Relaxed structures from a DFT study of perovskite KNbO3; (001) film at -3% biaxial strain

They can include metastable forms, forms that only their symmetry keeps from distorting, and reference structures, such as a clean host or a free molecule. Many lattices were held, and may come from another functional. Learned potentials proposed many of the starting structures, and made any amorphous part.

A crystal, started in the perovskite structure (KNbO3), relaxed in PBEsol while clamped as a (001) film:
{"group": "P4mm", "cell": {"a": 3.885, "c": 4.198}, "sites": [["K", "1a", 0, 0, 0.0204], ["Nb", "1b", 0.5, 0.5, 0.5383], ["O", "1b", 0.5, 0.5, 0.9751], ["O", "2c", 0, 0.5, 0.4784]]}

A crystal, started in the perovskite structure (KNbO3), relaxed in r2SCAN+rVV10 while clamped as a (001) film:
{"group": "P4mm", "cell": {"a": 3.887, "c": 4.19}, "sites": [["K", "1a", 0, 0, 0.0185], ["Nb", "1b", 0.5, 0.5, 0.5383], ["O", "1b", 0.5, 0.5, 0.9758], ["O", "2c", 0, 0.5, 0.479]]}

A crystal, started in the perovskite structure (KNbO3), relaxed in LDA while clamped as a (001) film:
{"group": "P4mm", "cell": {"a": 3.845, "c": 4.113}, "sites": [["K", "1a", 0, 0, 0.0185], ["Nb", "1b", 0.5, 0.5, 0.5349], ["O", "1b", 0.5, 0.5, 0.9829], ["O", "2c", 0, 0.5, 0.4771]]}
